Relaxed structures: P21/c La2Si2O7(011) on Fd-3m Si(110)

1 cell of La2Si2O7(011) on 4 of Si(110), with [100] along [001]; the film is strained by +0.2% and −2.7% in the plane and +1.2% along its normal. The learned potential PET-MAD placed the film on the substrate, for up to three pairs of terminations. DFT then relaxed up to 6 Å on each side of the interface, with the rest of the substrate held and the rest of the film rigid, and the same atoms of each slab alone.

The strained slab of P21/c La2Si2O7(011) alone (24 La, 84 O and 24 Si atoms), relaxed in r2SCAN+rVV10:
132
Lattice="0 5.431 0 -15.3612 0 0 0 0 34.56" pbc="T T F"
La -13.535 0.096 6.574
O -15.189 1.658 6.726
La -7.772 5.37 6.732
O -7.351 3.051 6.952
O -0.102 4.311 6.997
O -12.341 3.748 7.185
O -5.824 0.355 7.417
La -1.994 0.318 7.814
Si -0.044 2.881 7.786
O -9.116 1.398 7.995
O -12.319 1.237 8.108
O -9.291 4.15 8.089
Si -8.361 2.818 8.195
O -1.417 2.547 8.538
Si -12.589 2.809 8.494
O -3.825 4.396 8.491
Si -4.852 0.205 8.693
O -3.857 1.474 8.843
O -14.182 2.952 8.862
La -10.568 0.108 9.501
O -7.742 2.841 9.733
O -11.738 3.282 9.77
O -1.586 5.158 9.901
O -5.762 0.066 10.045
La -2.897 2.972 10.418
O -14.672 0.333 10.972
O -9.662 1.587 11.139
Si -8.594 2.81 11.126
Si -0.897 0.131 11.297
O -12.046 0.512 11.333
O -9.463 4.176 11.383
Si -5.255 0.137 11.577
O -4.215 4.344 11.941
Si -13.468 0.318 12.036
O -4.451 1.494 12.002
O -1.509 1.482 11.957
La -11.607 2.921 12.126
O -1.232 4.33 12.299
O -7.761 2.496 12.469
O -6.487 5.274 12.561
O -13.446 4.406 12.925
O -13.553 1.546 13.113
La -8.7 0.248 13.287
La -5.802 3.002 13.477
La -2.931 0.198 13.719
La -0.031 2.946 13.909
O -10.537 1.645 14.085
O -10.644 4.217 14.264
O -2.246 3.344 14.632
O -0.97 0.693 14.725
O -7.502 4.295 14.896
La -12.483 0.268 15.073
O -7.248 1.708 15.206
O -4.282 1.7 15.197
Si -10.614 2.871 15.182
O -4.504 4.283 15.28
Si -3.474 3.052 15.626
O -14.601 4.425 15.744
Si -7.808 3.062 15.909
Si -0.102 0.343 16.03
O -11.984 2.595 15.968
O -14.437 1.592 16.137
O -9.389 2.89 16.236
La -5.921 0.237 16.716
O -3.02 3.053 17.182
O -7.016 3.443 17.256
O -12.36 5.205 17.309
O -0.992 0.17 17.382
La -13.458 2.988 17.845
O -9.989 0.341 18.33
O -4.939 1.63 18.427
Si -3.91 2.878 18.533
O -7.395 0.631 18.589
Si -11.57 0.161 18.656
O -4.771 4.228 18.821
Si -0.54 0.172 18.939
O -14.869 4.373 19.285
Si -8.762 0.351 19.38
O -15.095 1.523 19.371
O -12.134 1.514 19.356
La -6.89 2.95 19.494
O -11.876 4.358 19.668
O -3.043 2.525 19.838
O -1.769 5.303 19.93
O -8.729 4.434 20.294
O -8.836 1.574 20.481
La -3.982 0.277 20.656
La -1.085 3.031 20.846
La -13.575 0.227 21.088
La -10.675 2.975 21.278
O -5.819 1.674 21.453
O -5.926 4.245 21.633
O -12.89 3.372 22.001
O -11.614 0.721 22.093
O -2.784 4.324 22.265
La -7.766 0.297 22.442
Si -5.896 2.9 22.55
O -14.926 1.729 22.565
O -2.53 1.737 22.574
O -15.148 4.312 22.648
Si -14.116 3.081 22.99
O -9.909 4.476 23.166
O -7.31 2.705 23.255
Si -3.105 3.086 23.264
Si -10.775 0.409 23.433
O -9.717 1.639 23.424
O -4.688 2.901 23.597
La -1.104 0.248 24.169
O -13.613 3.14 24.516
O -2.393 3.453 24.658
O -11.618 0.362 24.827
O -7.653 5.365 24.773
La -8.807 3.116 25.088
O -5.201 0.304 25.634
O -0.148 1.746 25.75
Si -14.514 3.022 25.872
Si -6.787 0.399 26.038
O -2.607 0.663 26.007
O -0.182 4.26 26.064
Si -11.009 0.403 26.371
O -7.072 1.957 26.459
O -10.069 4.507 26.486
O -10.288 1.838 26.571
Si -3.995 0.324 26.733
La -2.015 2.887 26.762
O -13.512 2.892 27.12
O -7.01 4.855 27.32
O -3.963 4.305 27.479
O -12.019 0.149 27.606
O -4.222 1.533 27.806
La -11.597 3.301 27.883
La -5.862 3.09 28.014
